Relaxed surfaces of PKLi2 (Pmmn)

Miller indices refer to the conventional cell with roughly a = 4.3 Å, b = 6.5 Å, c = 6.2 Å. A slab's termination, or an adsorbate's site, needn't be the most stable one. Unless it was free, the lattice is the bulk crystal's, which may come from another functional.

A (001) slab (4 K, 8 Li and 4 P atoms), relaxed in r2SCAN:
16
Lattice="4.3171 0 0 0 6.5441 0 0 0 26.6431" pbc="T T F"
K 3.238 4.908 8.116
P 3.238 1.636 9.45
Li 1.079 0.421 9.663
Li 1.079 2.852 9.663
Li 3.238 3.615 10.921
Li 3.238 6.201 10.921
P 1.079 4.908 11.155
K 1.079 1.636 12.686
K 3.238 4.908 13.957
P 3.238 1.636 15.488
Li 1.079 0.343 15.722
Li 1.079 2.929 15.722
Li 3.238 3.693 16.98
Li 3.238 6.124 16.98
P 1.079 4.908 17.194
K 1.079 1.636 18.527

A (001) slab with CO added as an adsorbate (1 C, 8 K, 16 Li, 1 O and 8 P atoms), relaxed in r2SCAN with the first 16 atoms held:
34
Lattice="4.3171 6.5441 0 -4.3171 6.5441 0 0 0 26.6431" pbc="T T F"
K -1.079 4.908 6.866
K 3.238 4.908 6.866
P -1.079 1.636 8.2
P -1.079 8.18 8.2
Li 1.079 2.852 8.413
Li -3.238 6.965 8.413
Li 1.079 6.965 8.413
Li 1.079 9.396 8.413
Li -1.079 3.615 9.671
Li -1.079 6.201 9.671
Li 3.238 6.201 9.671
Li -1.079 10.159 9.671
P -3.238 4.908 9.905
P 1.079 4.908 9.905
K 1.079 1.636 11.436
K 1.079 8.18 11.436
K -1.084 4.922 12.703
K -1.084 11.437 12.732
P -1.085 1.662 14.238
P -1.084 8.188 14.231
Li 1.084 2.949 14.472
Li -3.248 6.919 14.479
Li 1.078 6.917 14.479
Li 1.064 9.493 14.469
Li -1.084 3.695 15.739
Li 3.232 6.125 15.692
Li -1.084 6.153 15.743
P -3.245 4.93 15.936
P 1.076 4.93 15.937
Li -1.083 10.164 15.857
K 1.098 1.663 17.325
K 1.052 8.207 17.318
C -1.072 10.378 17.981
O -1.069 10.916 19

A (001) slab with CO added as an adsorbate (1 C, 8 K, 16 Li, 1 O and 8 P atoms), relaxed in r2SCAN with the first 16 atoms held:
34
Lattice="4.3171 6.5441 0 -4.3171 6.5441 0 0 0 26.6431" pbc="T T F"
K -1.079 4.908 6.866
K 3.238 4.908 6.866
P -1.079 1.636 8.2
P -1.079 8.18 8.2
Li 1.079 2.852 8.413
Li -3.238 6.965 8.413
Li 1.079 6.965 8.413
Li 1.079 9.396 8.413
Li -1.079 3.615 9.671
Li -1.079 6.201 9.671
Li 3.238 6.201 9.671
Li -1.079 10.159 9.671
P -3.238 4.908 9.905
P 1.079 4.908 9.905
K 1.079 1.636 11.436
K 1.079 8.18 11.436
K -1.081 4.872 12.712
K -1.079 11.376 12.726
P -1.08 1.659 14.233
P -1.08 8.217 14.285
Li -3.217 6.939 14.432
Li 1.056 6.937 14.432
Li 1.114 2.934 14.533
Li 1.042 9.476 14.535
Li 3.237 6.096 15.512
Li -1.081 3.686 15.749
Li -1.081 6.173 15.694
P -3.224 4.947 15.866
P 1.063 4.946 15.866
Li -1.08 10.219 16.057
K -3.38 7.916 17.379
K 1.213 7.906 17.385
C 3.229 4.957 17.873
O 3.224 6.003 18.409

A (001) slab with CO added as an adsorbate (1 C, 8 K, 16 Li, 1 O and 8 P atoms), relaxed in r2SCAN with the first 16 atoms held:
34
Lattice="4.3171 6.5441 0 -4.3171 6.5441 0 0 0 26.6431" pbc="T T F"
K -1.079 4.908 6.866
K 3.238 4.908 6.866
P -1.079 1.636 8.2
P -1.079 8.18 8.2
Li 1.079 2.852 8.413
Li -3.238 6.965 8.413
Li 1.079 6.965 8.413
Li 1.079 9.396 8.413
Li -1.079 3.615 9.671
Li -1.079 6.201 9.671
Li 3.238 6.201 9.671
Li -1.079 10.159 9.671
P -3.238 4.908 9.905
P 1.079 4.908 9.905
K 1.079 1.636 11.436
K 1.079 8.18 11.436
K -1.092 11.414 12.693
K -1.078 4.883 12.783
P -1.061 1.66 14.199
P -1.079 8.17 14.151
Li 1.081 2.918 14.429
Li -3.23 6.975 14.438
Li 1.081 6.901 14.499
Li 1.101 9.312 14.69
Li 3.142 6.243 15.726
P 1.152 4.852 15.847
Li -1.089 10.074 15.811
Li -0.959 6.373 15.928
P 1.041 11.502 15.923
Li -1.084 3.64 15.977
K 0.874 1.556 17.313
C -2.086 5.009 17.364
O -1.821 6.173 17.863
K 0.379 5.379 18.734

A (001) slab with CO added as an adsorbate (1 C, 8 K, 16 Li, 1 O and 8 P atoms), relaxed in r2SCAN with the first 16 atoms held:
34
Lattice="4.3171 6.5441 0 -4.3171 6.5441 0 0 0 26.6431" pbc="T T F"
K -1.079 4.908 6.866
K 3.238 4.908 6.866
P -1.079 1.636 8.2
P -1.079 8.18 8.2
Li 1.079 2.852 8.413
Li -3.238 6.965 8.413
Li 1.079 6.965 8.413
Li 1.079 9.396 8.413
Li -1.079 3.615 9.671
Li -1.079 6.201 9.671
Li 3.238 6.201 9.671
Li -1.079 10.159 9.671
P -3.238 4.908 9.905
P 1.079 4.908 9.905
K 1.079 1.636 11.436
K 1.079 8.18 11.436
K -1.114 4.932 12.682
K -1.062 11.474 12.792
P 3.246 8.143 14.236
P -1.071 8.188 14.249
Li 1.09 2.839 14.433
Li -3.248 6.877 14.527
Li 1.096 6.947 14.473
Li 1.087 9.456 14.462
Li -1.11 3.634 15.642
Li -1.121 6.175 15.733
P 1.058 4.878 15.794
Li -1.01 10.183 15.815
P -3.178 4.878 15.874
Li 3.307 6.193 15.98
K 1.092 8.184 17.437
K 1.101 1.961 17.462
C 2.173 4.806 17.519
O 2.507 5.91 17.959
